Relaxed crystal structures

CaTiF5 (C2/c), relaxed in r2SCAN+U+rVV10:
{"group": "C2/c", "cell": {"a": 9.06, "b": 6.59, "c": 7.648, "beta": 114.86}, "sites": [["Ca", "4e", 0, 0.4574, 0.25], ["Ti", "4a", 0, 0, 0], ["F", "4e", 0, 0.0973, 0.25], ["F", "8f", 0.0133, 0.3017, 0.9693], ["F", "8f", 0.2298, 0.0232, 0.6201]]}

Rb2TiF6 (P-3m1), relaxed in r2SCAN+U+rVV10:
{"group": "P-3m1", "cell": {"a": 5.86, "c": 4.692}, "sites": [["Ti", "1a", 0, 0, 0], ["Rb", "2d", "1/3", "2/3", 0.7025], ["F", "6i", 0.1536, 0.8464, 0.2227]]}

Tl2TiF6 (P-3m1), relaxed in r2SCAN+U+rVV10:
{"group": "P-3m1", "cell": {"a": 5.878, "c": 4.694}, "sites": [["Ti", "1a", 0, 0, 0], ["Tl", "2d", "1/3", "2/3", 0.6921], ["F", "6i", 0.1529, 0.8471, 0.2236]]}

Tl2TiF6 (P-3m1), relaxed in PBEsol:
{"group": "P-3m1", "cell": {"a": 5.886, "c": 4.806}, "sites": [["Ti", "1a", 0, 0, 0], ["Tl", "2d", "1/3", "2/3", 0.6893], ["F", "6i", 0.1523, 0.8477, 0.219]]}

TiF4 (I41/a), relaxed in r2SCAN+U+rVV10:
{"group": "I4_1/a", "origin": 1, "cell": {"a": 12.977, "c": 5.968}, "sites": [["Ti", "16f", 0.1292, 0.1175, 0.1673], ["F", "16f", 0.1305, 0.9755, 0.0876], ["F", "16f", 0.1304, 0.2655, 0.1659], ["F", "16f", 0.0236, 0.1117, 0.3474], ["F", "16f", 0.2299, 0.1112, 0.3605]]}

TiF4 (P1), relaxed in r2SCAN+U+rVV10:
{"group": "P1", "cell": {"a": 6.607, "b": 10.285, "c": 8.018, "alpha": 76.19, "beta": 68.21, "gamma": 72.17}, "sites": [["Ti", "1a", 0.1452, 0.1493, 0.1124], ["Ti", "1a", 0.4852, 0.4579, 0.1357], ["Ti", "1a", 0.7968, 0.8148, 0.1629], ["Ti", "1a", 0.4074, 0.8174, 0.9121], ["Ti", "1a", 0.7673, 0.165, 0.8317], ["Ti", "1a", 0.069, 0.5155, 0.885], ["Ti", "1a", 0.3551, 0.0602, 0.506], ["F", "1a", 0.2987, 0.1413, 0.2771], ["F", "1a", 0.6159, 0.4531, 0.2897], ["F", "1a", 0.969, 0.7708, 0.2972], ["F", "1a", 0.9148, 0.1208, 0.2993], ["F", "1a", 0.2271, 0.4349, 0.2894], ["F", "1a", 0.5535, 0.7598, 0.2935], ["F", "1a", 0.5265, 0.721, 0.7342], ["F", "1a", 0.7682, 0.0439, 0.7133], ["F", "1a", 0.1805, 0.3944, 0.7345], ["F", "1a", 0.3969, -0.0169, 0.7448], ["F", "1a", 0.6811, 0.3279, 0.7199], ["F", "1a", 1.0765, 0.6637, 0.7271], ["F", "1a", 0.4301, 0.1727, 0.9317], ["F", "1a", 0.7657, 0.5084, 0.9321], ["F", "1a", 0.1045, 0.8331, 0.9472], ["F", "1a", 1.0081, 0.1537, 0.9417], ["F", "1a", 0.338, 0.4965, 0.9342], ["F", "1a", 0.6704, 0.8169, 0.9444], ["F", "1a", 0.3879, 0.6614, 0.0992], ["F", "1a", 0.7396, 0.0033, 0.0531], ["F", "1a", 0.0523, 0.3416, 0.0884], ["F", "1a", 0.2698, 0.9562, 0.0948], ["F", "1a", 0.6163, 0.2842, 0.0666], ["F", "1a", 0.9276, 0.6303, 0.0906], ["F", "1a", 0.4615, 0.202, 0.4986], ["F", "1a", 0.2109, 0.9298, 0.54], ["F", "1a", 0.6247, 0.9542, 0.3839], ["F", "1a", 0.0563, 0.1695, 0.6333]]}

Ti4F15 (P21), relaxed in r2SCAN+U+rVV10:
{"group": "P2_1", "cell": {"a": 12.55, "b": 4.58, "c": 12.686, "beta": 119.63}, "sites": [["Ti", "2a", 0.0431, 0, 0.1314], ["Ti", "2a", 0.1338, 0.5019, 0.5867], ["Ti", "2a", 0.1678, 0.0203, 0.8303], ["Ti", "2a", 0.4119, 0.5075, 0.047], ["F", "2a", 0.0201, 0.2572, 0.4592], ["F", "2a", 0.0315, 0.7618, 0.8001], ["F", "2a", 0.0631, 0.7567, 0.0219], ["F", "2a", 0.0807, 0.2793, 0.6889], ["F", "2a", 0.1095, 0.2765, 0.9192], ["F", "2a", 0.1189, 0.7792, 0.2588], ["F", "2a", 0.1615, 0.2462, 0.1634], ["F", "2a", 0.1662, 0.7362, 0.4979], ["F", "2a", 0.2043, 0.7532, 0.727], ["F", "2a", 0.2594, 0.2691, 0.6373], ["F", "2a", 0.2732, 0.7593, 0.9758], ["F", "2a", 0.3074, 0.2722, 0.8906], ["F", "2a", 0.3599, 0.2739, 0.1199], ["F", "2a", 0.4616, 0.7542, 0.9409], ["F", "2a", 0.4964, 0.236, 0.8322]]}

TiF4 (P1), relaxed in r2SCAN+U+rVV10:
{"group": "P1", "cell": {"a": 8.615, "b": 9.458, "c": 8.82, "alpha": 123.04, "beta": 96.7, "gamma": 102.98}, "sites": [["Ti", "1a", 0.996, 0.9703, 0.9872], ["Ti", "1a", 0.2602, 0.4016, 0.0626], ["Ti", "1a", 0.4793, 0.8107, 0.1315], ["Ti", "1a", 0.7456, 0.2488, 0.2469], ["Ti", "1a", -0.0021, 0.6659, 0.3298], ["Ti", "1a", 0.2453, 0.0932, 0.4387], ["Ti", "1a", 0.5074, 0.527, 0.5253], ["Ti", "1a", 0.7394, 0.9466, 0.5927], ["F", "1a", 0.1272, 0.1646, 0.9647], ["F", "1a", 0.373, 0.6648, 0.2087], ["F", "1a", 0.6071, -0.0094, 0.1132], ["F", "1a", 0.8802, 0.4969, 0.377], ["F", "1a", 0.1204, 0.8357, 0.2876], ["F", "1a", 0.375, 0.3336, 0.5342], ["F", "1a", 0.6239, 0.6737, 0.4623], ["F", "1a", 0.8661, 0.1694, 0.7191], ["F", "1a", 0.8735, 0.8436, 0.0447], ["F", "1a", 0.9359, 0.1811, 0.1801], ["F", "1a", 0.0671, 0.4797, 0.1465], ["F", "1a", 0.4271, 0.0131, 0.3463], ["F", "1a", 0.5581, 0.32, 0.3083], ["F", "1a", 0.926, 0.8533, 0.515], ["F", "1a", 0.0578, 0.1337, 0.4566], ["F", "1a", 0.4404, 0.689, 0.6954], ["F", "1a", 0.5492, 0.9643, 0.63], ["F", "1a", 0.0521, 0.8098, 0.8026], ["F", "1a", 0.4475, 0.3663, 0.0378], ["F", "1a", 0.5444, 0.64, 0.9709], ["F", "1a", 0.1894, 0.0593, 0.1829], ["F", "1a", 0.3158, 0.4444, 0.3147], ["F", "1a", 0.6765, 0.8942, 0.3492], ["F", "1a", 0.7892, 0.25, 0.4497], ["F", "1a", 0.1808, 0.7392, 0.5072], ["F", "1a", 0.3055, 0.1126, 0.6457], ["F", "1a", 0.6913, 0.5622, 0.6689], ["F", "1a", 0.8118, 0.9397, 0.8077], ["F", "1a", 0.196, 0.3924, 0.8611], ["F", "1a", 0.2893, 0.7586, 0.9863], ["F", "1a", 0.6866, 0.2096, 0.0234], ["F", "1a", 0.8146, 0.5954, 0.1548]]}

Ti7F27 (P1), relaxed in r2SCAN+U+rVV10:
{"group": "P1", "cell": {"a": 6.567, "b": 10.487, "c": 8.387, "alpha": 77.66, "beta": 74.95, "gamma": 70.4}, "sites": [["Ti", "1a", 0.1452, 0.1493, 0.099], ["Ti", "1a", 0.5007, 0.4717, 0.1123], ["Ti", "1a", 0.8345, 0.8125, 0.1151], ["Ti", "1a", 0.395, 0.8279, 0.8988], ["Ti", "1a", 0.7196, 0.1721, 0.8711], ["Ti", "1a", 0.0605, 0.5051, 0.8842], ["Ti", "1a", 0.34, 0.042, 0.4904], ["F", "1a", 0.3475, 0.1065, 0.2617], ["F", "1a", 0.667, 0.4457, 0.2542], ["F", "1a", 1.0014, 0.7852, 0.2565], ["F", "1a", 0.918, 0.1447, 0.2647], ["F", "1a", 0.2563, 0.4717, 0.2559], ["F", "1a", 0.5853, 0.8152, 0.2568], ["F", "1a", 0.516, 0.7255, 0.74], ["F", "1a", 0.8415, 0.0554, 0.7285], ["F", "1a", 0.1861, 0.3927, 0.7374], ["F", "1a", 0.3387, -0.0152, 0.7409], ["F", "1a", 0.6639, 0.3226, 0.7329], ["F", "1a", 1.0064, 0.6574, 0.7463], ["F", "1a", 0.4335, 0.1523, 0.9233], ["F", "1a", 0.7663, 0.4897, 0.9251], ["F", "1a", 0.1057, 0.8155, 0.9255], ["F", "1a", 0.9822, 0.1833, 0.9114], ["F", "1a", 0.3278, 0.5173, 0.9252], ["F", "1a", 0.6614, 0.8433, 0.926], ["F", "1a", 0.4341, 0.671, 0.0744], ["F", "1a", 0.7721, 0.0058, 0.0606], ["F", "1a", 0.098, 0.351, 0.0661], ["F", "1a", 0.2554, 0.952, 0.0639], ["F", "1a", 0.584, 0.2911, 0.0663], ["F", "1a", 0.9151, 0.6298, 0.0753], ["F", "1a", 0.2131, 0.9169, 0.5038], ["F", "1a", 0.6278, -0.0061, 0.4668], ["F", "1a", 0.1744, 0.202, 0.5487]]}

Ti7F27 (P1), relaxed in r2SCAN+U+rVV10:
{"group": "P1", "cell": {"a": 13.856, "b": 4.695, "c": 9.91, "alpha": 77.76, "beta": 56.77, "gamma": 90.22}, "sites": [["Ti", "1a", 0.9615, 0.44, 0.102], ["Ti", "1a", 0.2896, 0.4454, 0.1211], ["Ti", "1a", 0.6169, 0.4454, 0.1261], ["Ti", "1a", 0.2163, 0.0546, 0.8866], ["Ti", "1a", 0.5448, 0.0542, 0.8897], ["Ti", "1a", 0.8748, 0.0361, 0.9004], ["Ti", "1a", 0.9195, 0.421, 0.4991], ["F", "1a", 0.9819, 0.562, 0.2697], ["F", "1a", 0.307, 0.5629, 0.2627], ["F", "1a", 0.6373, 0.5692, 0.2634], ["F", "1a", 0.8286, 0.2171, 0.2661], ["F", "1a", 0.1614, 0.197, 0.2637], ["F", "1a", 0.4915, 0.1919, 0.27], ["F", "1a", 0.3432, 0.9271, 0.7468], ["F", "1a", 0.6746, 0.9378, 0.7514], ["F", "1a", 0.9998, 0.9434, 0.7385], ["F", "1a", 0.2023, 0.3029, 0.7424], ["F", "1a", 0.5298, 0.2981, 0.7464], ["F", "1a", 0.8525, 0.2916, 0.7477], ["F", "1a", 0.1101, 0.7335, 0.9273], ["F", "1a", 0.4414, 0.7297, 0.9328], ["F", "1a", 0.7694, 0.728, 0.9339], ["F", "1a", 0.9524, 0.342, 0.9182], ["F", "1a", 0.2908, 0.3288, 0.9309], ["F", "1a", 0.6149, 0.3321, 0.9377], ["F", "1a", 0.2192, 0.7616, 0.076], ["F", "1a", 0.5474, 0.7645, 0.0812], ["F", "1a", 0.8826, 0.7914, 0.0706], ["F", "1a", 0.0714, 0.1521, 0.0724], ["F", "1a", 0.3954, 0.1635, 0.0789], ["F", "1a", 0.7272, 0.1709, 0.0751], ["F", "1a", 0.9192, 0.0468, 0.4968], ["F", "1a", 0.0413, 0.5872, 0.481], ["F", "1a", 0.7852, 0.5434, 0.5611]]}

Ti2Sn2F15 (P1), relaxed in r2SCAN+U+rVV10:
{"group": "P1", "cell": {"a": 14.617, "b": 4.648, "c": 9.762, "alpha": 93.65, "beta": 63.35, "gamma": 88.68}, "sites": [["Sn", "1a", 0.994, 0.01, 0.017], ["Sn", "1a", 0.2055, 0.5971, 0.7753], ["Sn", "1a", 0.5409, 0.4626, 0.2815], ["Sn", "1a", 0.798, 0.4875, 0.9191], ["Ti", "1a", 0.3057, 0.0364, 0.4311], ["Ti", "1a", 0.5919, -0.0104, 0.5574], ["Ti", "1a", 0.8149, 0.4489, 0.3979], ["Ti", "1a", 0.9308, -0.0601, 0.5781], ["F", "1a", 0.0852, 0.3887, -0.0805], ["F", "1a", 0.0888, 0.8298, 0.7717], ["F", "1a", 0.8429, 0.7385, 0.0422], ["F", "1a", 0.9137, 0.2276, 0.9033], ["F", "1a", 0.8133, 0.1973, 0.2535], ["F", "1a", 0.9245, 0.6006, 0.2573], ["F", "1a", 0.3057, 0.3593, 0.7905], ["F", "1a", 0.176, 0.8759, -0.0505], ["F", "1a", 0.214, 0.3227, 0.5968], ["F", "1a", 0.3025, 0.8421, 0.6172], ["F", "1a", 0.4165, 0.2772, 0.444], ["F", "1a", 0.4157, 0.7619, 0.3164], ["F", "1a", 0.2084, 0.8098, 0.4468], ["F", "1a", 0.3026, 0.2386, 0.2902], ["F", "1a", 0.6088, 0.2278, 0.3798], ["F", "1a", 0.5187, 0.7373, 0.4867], ["F", "1a", 0.5091, 0.2611, 0.1361], ["F", "1a", 0.621, 0.7806, 0.196], ["F", "1a", 0.7022, 0.2293, 0.5477], ["F", "1a", 0.7178, 0.7165, 0.3977], ["F", "1a", 0.5975, 0.771, 0.6916], ["F", "1a", 0.4956, 0.2347, 0.6808], ["F", "1a", 0.9025, 0.1757, 0.44], ["F", "1a", 0.8206, 0.7023, 0.5589], ["F", "1a", 0.9123, 0.6987, 0.737], ["F", "1a", 0.8145, 0.1956, 0.7421], ["F", "1a", 0.0178, 0.1767, 0.5911], ["F", "1a", 0.0203, 0.7027, 0.4308], ["F", "1a", 0.7043, 0.7139, 0.8814], ["F", "1a", 0.7, 0.2794, 0.0868]]}

Ti5Sn3F30 (P1), relaxed in r2SCAN+U+rVV10:
{"group": "P1", "cell": {"a": 14.604, "b": 4.62, "c": 9.949, "alpha": 92.55, "beta": 65.14, "gamma": 87.97}, "sites": [["Sn", "1a", 0.994, 0.01, 0.017], ["Sn", "1a", 0.2084, 0.598, 0.7995], ["Ti", "1a", 0.5222, 0.4919, 0.3286], ["Sn", "1a", 0.8145, 0.4755, 0.897], ["Ti", "1a", 0.2992, 0.054, 0.4683], ["Ti", "1a", 0.5987, 0.0047, 0.5635], ["Ti", "1a", 0.8192, 0.4609, 0.3924], ["Ti", "1a", 0.9402, -0.0595, 0.5663], ["F", "1a", 0.0908, 0.3919, -0.0631], ["F", "1a", 0.094, 0.8322, 0.7862], ["F", "1a", 0.8605, 0.7269, 0.0192], ["F", "1a", 0.9362, 0.2264, 0.8759], ["F", "1a", 0.8111, 0.2143, 0.2562], ["F", "1a", 0.9225, 0.6246, 0.2568], ["F", "1a", 0.3111, 0.3522, 0.8078], ["F", "1a", 0.1821, 0.8765, -0.0356], ["F", "1a", 0.2097, 0.3274, 0.6264], ["F", "1a", 0.3028, 0.8403, 0.6419], ["F", "1a", 0.4071, 0.2929, 0.4801], ["F", "1a", 0.4114, 0.7775, 0.3517], ["F", "1a", 0.2077, 0.8167, 0.4728], ["F", "1a", 0.3001, 0.2537, 0.324], ["F", "1a", 0.6017, 0.2367, 0.3855], ["F", "1a", 0.5184, 0.7568, 0.5086], ["F", "1a", 0.5116, 0.2756, 0.19], ["F", "1a", 0.6144, 0.7186, 0.2208], ["F", "1a", 0.7091, 0.2443, 0.542], ["F", "1a", 0.7171, 0.7335, 0.4044], ["F", "1a", 0.6095, 0.7888, 0.6946], ["F", "1a", 0.5072, 0.26, 0.6797], ["F", "1a", 0.9083, 0.1826, 0.4305], ["F", "1a", 0.8293, 0.7067, 0.5491], ["F", "1a", 0.9247, 0.6992, 0.722], ["F", "1a", 0.8292, 0.2014, 0.7199], ["F", "1a", 0.0285, 0.1756, 0.5753], ["F", "1a", 0.0259, 0.7039, 0.4236], ["F", "1a", 0.7189, 0.7237, 0.8699], ["F", "1a", 0.7295, 0.2417, 0.0467]]}

TiSnF8 (P21), relaxed in r2SCAN+U+rVV10:
{"group": "P2_1", "cell": {"a": 17.026, "b": 4.604, "c": 11.956, "beta": 139.88}, "sites": [["Ti", "2a", 0.9012, 0.001, 0.3072], ["Sn", "2a", 0.0009, 0.4653, 0.1798], ["Ti", "2a", 0.2777, 0.9632, 0.4886], ["Sn", "2a", 0.3585, 0.463, 0.3335], ["F", "2a", 0.9505, 0.2518, 0.4782], ["F", "2a", 0.0238, 0.2347, 0.349], ["F", "2a", 0.9116, 0.7358, 0.1918], ["F", "2a", 0.8117, 0.7639, 0.2875], ["F", "2a", 0.7863, 0.2259, 0.1337], ["F", "2a", 0.138, 0.2071, 0.2772], ["F", "2a", 0.1502, 0.7087, 0.4033], ["F", "2a", 0.873, 0.2005, 1.0107], ["F", "2a", 0.0079, 0.7333, 0.0685], ["F", "2a", 0.3695, 0.2186, 0.4918], ["F", "2a", 0.2614, 0.7225, 0.3283], ["F", "2a", 0.398, 0.7375, 0.6573], ["F", "2a", 0.283, 0.1925, 0.6096], ["F", "2a", 0.4984, 0.1872, 0.4416], ["F", "2a", 0.2406, 0.1871, 0.16], ["F", "2a", 0.3813, 0.6841, 0.2274]]}

Ti2Ge2F15 (P3), relaxed in r2SCAN+U+rVV10:
{"group": "P3", "cell": {"a": 13.115, "c": 4.57}, "sites": [["Ge", "1b", "1/3", "2/3", 0.01], ["Ti", "1c", "2/3", "1/3", 0.5536], ["Ge", "3d", 0.4068, 0.4878, 0.4939], ["Ti", "3d", 0.655, 0.5559, 0.042], ["F", "3d", 0.4797, 0.6252, 0.3273], ["F", "3d", 0.3387, 0.5498, 0.7439], ["F", "3d", 0.382, 0.3796, 0.7365], ["F", "3d", 0.289, 0.4208, 0.2638], ["F", "3d", 0.5098, 0.454, 0.2826], ["F", "3d", 0.563, 0.5825, 0.7887], ["F", "3d", 0.5993, 0.3978, 0.7933], ["F", "3d", 0.7088, 0.4641, 0.3003], ["F", "3d", 0.7071, 0.6727, 0.2834], ["F", "3d", 0.7801, 0.6056, 0.8243]]}

Mn2Ti2F15 (P21), relaxed in r2SCAN+U+rVV10:
{"group": "P2_1", "cell": {"a": 9.346, "b": 4.517, "c": 12.45, "beta": 101.5}, "sites": [["Mn", "2a", 0.8524, 0.0215, 0.94], ["Mn", "2a", 0.6384, 0.5, 0.0583], ["Ti", "2a", 0.7677, 0.5005, 0.7012], ["Ti", "2a", 0.0509, 0.0039, 0.6221], ["F", "2a", 0.012, 0.789, 0.9457], ["F", "2a", 0.8973, 0.2685, 0.8306], ["F", "2a", 0.7418, 0.7533, 0.8163], ["F", "2a", 0.7887, 0.7562, 0.0446], ["F", "2a", 0.6922, 0.2674, 0.9433], ["F", "2a", 0.6242, 0.2624, 0.7105], ["F", "2a", 0.6821, 0.7217, 0.5929], ["F", "2a", 0.8605, 0.2401, 0.6163], ["F", "2a", 0.9573, 0.7453, 0.7073], ["F", "2a", 0.2013, 0.7835, 0.6149], ["F", "2a", 0.1317, 0.2475, 0.7249], ["F", "2a", 0.069, 0.2639, 0.505], ["F", "2a", 0.7504, 0.2759, 0.1491], ["F", "2a", 0.5844, 0.7113, 0.1562], ["F", "2a", 0.5178, 0.7399, 0.9463]]}

Mn2Ti2F15 (P21), relaxed in r2SCAN+U+rVV10:
{"group": "P2_1", "cell": {"a": 9.422, "b": 4.538, "c": 13.213, "beta": 92.57}, "sites": [["Mn", "2a", 0.8663, 0.015, 0.9478], ["Mn", "2a", 0.8606, 0.5078, 0.7417], ["Ti", "2a", 0.8485, 0.0141, 0.5291], ["Ti", "2a", 0.6257, 0.4972, 0.0731], ["F", "2a", 0.0249, 0.7868, 0.9525], ["F", "2a", 0.9396, 0.2741, 0.8447], ["F", "2a", 0.7853, 0.7549, 0.8359], ["F", "2a", 0.782, 0.7535, 0.0468], ["F", "2a", 0.7113, 0.2545, 0.9559], ["F", "2a", 0.0174, 0.7138, 0.7453], ["F", "2a", 0.7042, 0.3014, 0.7396], ["F", "2a", 0.9326, 0.2518, 0.6483], ["F", "2a", 0.7888, 0.7466, 0.6353], ["F", "2a", 0.6985, 0.2354, 0.5268], ["F", "2a", 0.7964, 0.7791, 0.4302], ["F", "2a", 0.9654, 0.2688, 0.4566], ["F", "2a", 0.7177, 0.2625, 0.1562], ["F", "2a", 0.5477, 0.7275, 0.1588], ["F", "2a", 0.5305, 0.7411, 0.9561]]}

Mn2Ti2F15 (C2), relaxed in r2SCAN+U+rVV10:
{"group": "C2", "cell": {"a": 26.545, "b": 4.803, "c": 7.264, "beta": 99.69}, "sites": [["Ti", "4c", 0.9917, 0.011, 0.7414], ["Ti", "4c", 0.193, 1.002, 0.4492], ["Mn", "4c", 0.0963, 0.4988, 0.8528], ["Mn", "4c", 0.1965, 0.0128, 0.9552], ["F", "2a", 0, 0.1302, 0], ["F", "2b", 0, 0.8639, 0.5], ["F", "4c", 0.0618, 0.1854, 0.7472], ["F", "4c", 0.0354, 0.6801, 0.8534], ["F", "4c", 0.9369, 0.8261, 0.7592], ["F", "4c", 0.9664, 0.3197, 0.643], ["F", "4c", 0.0959, 0.3486, 0.0723], ["F", "4c", 0.0993, 0.6397, 0.633], ["F", "4c", 0.1312, 0.7986, 0.9614], ["F", "4c", 0.1602, 0.323, 0.8481], ["F", "4c", 0.1982, 0.1489, 0.2016], ["F", "4c", 0.2007, 0.8821, 0.7096], ["F", "4c", 0.2648, 0.2209, 0.9494], ["F", "4c", 0.2375, 0.3171, 0.54], ["F", "4c", 0.1683, 0.6909, 0.3474], ["F", "4c", 0.1368, 0.1746, 0.4691]]}
